Relaxed point defects in ScAl3 (Pm-3m)

Each is one defect in a periodic cell, named by the atoms that it adds and removes. Nearby atoms may have rearranged, and its site needn't be the most stable one. Unless it was free, the lattice is the bulk crystal's, which may come from another functional.

One Sc vacancy (Al36Sc11), relaxed in PBEsol:
47
Lattice="4.0715 8.1431 4.0715 4.0715 4.0715 -8.1431 -8.1431 4.0715 4.0715" pbc="T T T"
Al 2.085 4.072 -6.156
Al 4.072 6.055 -6.159
Al 2.036 2.036 -4.072
Sc 0.001 4.072 -4.072
Al 2.042 6.096 -4.078
Sc 0.014 8.134 -4.079
Sc 4.07 8.143 -4.07
Al 6.159 10.231 -4.072
Al -2.088 8.137 -2.088
Al 0 1.989 -1.984
Al -2.036 4.072 -2.036
Al 2.025 4.067 -2.027
Al -0.005 6.114 -2.046
Al 4.072 6.107 -2.036
Al 2.035 8.143 -2.035
Al -0.006 10.167 -2.047
Al 4.078 10.19 -2.042
Al 2.027 12.219 -2.025
Al -1.984 1.989 0
Sc -4.072 4.072 0.001
Sc 0.004 4.098 0.004
Al -2.046 6.114 -0.005
Al 2.047 6.119 0.006
Sc -4.079 8.134 0.014
Sc 0 8.143 0
Sc 4.079 8.152 -0.014
Al -2.047 10.167 -0.006
Al 2.046 10.172 0.005
Sc -0.004 12.188 -0.004
Al 1.984 14.297 0
Al -4.072 2.036 2.036
Al -2.027 4.067 2.025
Al 2.036 4.072 2.036
Al -4.078 6.096 2.042
Al 0.006 6.119 2.047
Al -2.035 8.143 2.035
Al 0.005 10.172 2.046
Al -2.025 12.219 2.027
Al 0 14.297 1.984
Al -6.156 4.072 2.085
Al 2.088 8.149 2.088
Al -6.159 6.055 4.072
Al -2.036 6.107 4.072
Sc -4.07 8.143 4.07
Sc -0.014 8.152 4.079
Al -2.042 10.19 4.078
Al -4.072 10.231 6.159

One Al vacancy (Al35Sc12), relaxed in PBEsol:
47
Lattice="4.0715 8.1431 4.0715 4.0715 4.0715 -8.1431 -8.1431 4.0715 4.0715" pbc="T T T"
Al 2.058 4.106 -6.107
Al 6.085 8.109 -6.108
Al 2.037 2.038 -4.07
Sc 0.003 4.072 -4.062
Al 2.059 6.109 -4.105
Sc 0 8.143 -4.072
Sc 4.074 8.151 -4.061
Al 2.04 10.176 -4.069
Al 6.107 10.179 -4.072
Al 4.075 6.108 -2.068
Al -0.004 2.035 -2.004
Al -2.037 4.071 -2.034
Al 2.036 4.072 -2.036
Al -4.076 6.137 -2.036
Al 0.001 6.12 -2.048
Al 2.039 8.144 -2.038
Al -2.058 8.174 -2.038
Al 0.023 10.178 -2.035
Al 4.088 10.193 -2.028
Al 2.036 12.215 -2.036
Al -2.015 2.036 0.036
Sc -4.072 4.076 -0.002
Sc -0.001 4.08 -0.008
Al -2.036 6.107 0
Al 2.034 6.105 -0.002
Sc -4.071 8.135 0.008
Sc 0.001 8.139 0.002
Sc 4.072 8.143 0
Al -2.057 10.178 -0.036
Al 2.039 10.181 0
Sc -0.001 12.217 0
Al 2.032 14.253 -0.002
Al -2.014 4.04 2.038
Al -6.11 4.071 2.038
Al -4.072 6.095 2.048
Al 0.005 6.078 2.036
Al -2.035 8.144 2.034
Al 2.034 8.145 2.039
Al 0 10.179 2.036
Al -2.034 12.212 2.033
Al -6.13 6.105 4.105
Sc -4.074 8.142 4.062
Sc 0.001 8.14 4.072
Sc 4.069 8.135 4.061
Al -2.039 10.177 4.072
Al -4.088 10.165 6.099
Al -0.023 10.18 6.107
